Relaxed crystal structures

GeSe (Pnma), relaxed in rev-vdW-DF2:
{"group": "Pnma", "cell": {"a": 10.977, "b": 3.884, "c": 4.407}, "sites": [["Ge", "4c", 0.1228, 0.25, 0.113], ["Se", "4c", 0.3545, 0.25, 0.004]]}

GeSe (Pnma), relaxed in rev-vdW-DF2:
{"group": "Pnma", "cell": {"a": 8.428, "b": 3.832, "c": 5.92}, "sites": [["Ge", "4c", 0.3652, 0.25, 0.9647], ["Se", "4c", 0.3355, 0.25, 0.396]]}

I (Cmcm), relaxed in rev-vdW-DF2:
{"group": "Cmcm", "cell": {"a": 7.19, "b": 4.845, "c": 9.467}, "sites": [["I", "4a", 0, 0, 0], ["I", "4c", 0, 0.3641, 0.25]]}

GeS (Pnma), relaxed in rev-vdW-DF2:
{"group": "Pnma", "cell": {"a": 8.305, "b": 3.671, "c": 5.602}, "sites": [["Ge", "4c", 0.3619, 0.25, 0.9577], ["S", "4c", 0.3283, 0.25, 0.3899]]}

GeS (Pnma), relaxed in rev-vdW-DF2:
{"group": "Pnma", "cell": {"a": 7.944, "b": 3.691, "c": 5.612}, "sites": [["Ge", "4c", 0.3765, 0.25, 0.6795], ["S", "4c", 0.328, 0.25, 0.1152]]}

GeSe (Pnma), relaxed in rev-vdW-DF2:
{"group": "Pnma", "cell": {"a": 8.084, "b": 3.887, "c": 5.87}, "sites": [["Ge", "4c", 0.3814, 0.25, 0.6808], ["Se", "4c", 0.3322, 0.25, 0.12]]}

HgO (Pnma), relaxed in rev-vdW-DF2:
{"group": "Pnma", "cell": {"a": 6.676, "b": 5.609, "c": 3.623}, "sites": [["Hg", "4c", 0.1141, 0.25, 0.2478], ["O", "4c", 0.3628, 0.25, 0.5771]]}

SiS (Pnma), relaxed in rev-vdW-DF2:
{"group": "Pnma", "cell": {"a": 7.559, "b": 3.518, "c": 5.433}, "sites": [["Si", "4c", 0.3782, 0.25, 0.5183], ["S", "4c", 0.3214, 0.25, 0.1138]]}

SnS (Pnma), relaxed in rev-vdW-DF2:
{"group": "Pnma", "cell": {"a": 8.207, "b": 4.006, "c": 5.936}, "sites": [["Sn", "4c", 0.3873, 0.25, 0.6897], ["S", "4c", 0.3307, 0.25, 0.1303]]}

SnO (P4/nmm), relaxed in rev-vdW-DF2:
{"group": "P4/nmm", "origin": 2, "cell": {"a": 3.844, "c": 4.87}, "sites": [["Sn", "2c", 0.25, 0.25, 0.2375], ["O", "2a", 0.75, 0.25, 0]]}

SnS (P4/nmm), relaxed in rev-vdW-DF2:
{"group": "P4/nmm", "origin": 2, "cell": {"a": 4.892, "c": 4.231}, "sites": [["Sn", "2c", 0.25, 0.25, 0.2916], ["S", "2a", 0.75, 0.25, 0]]}
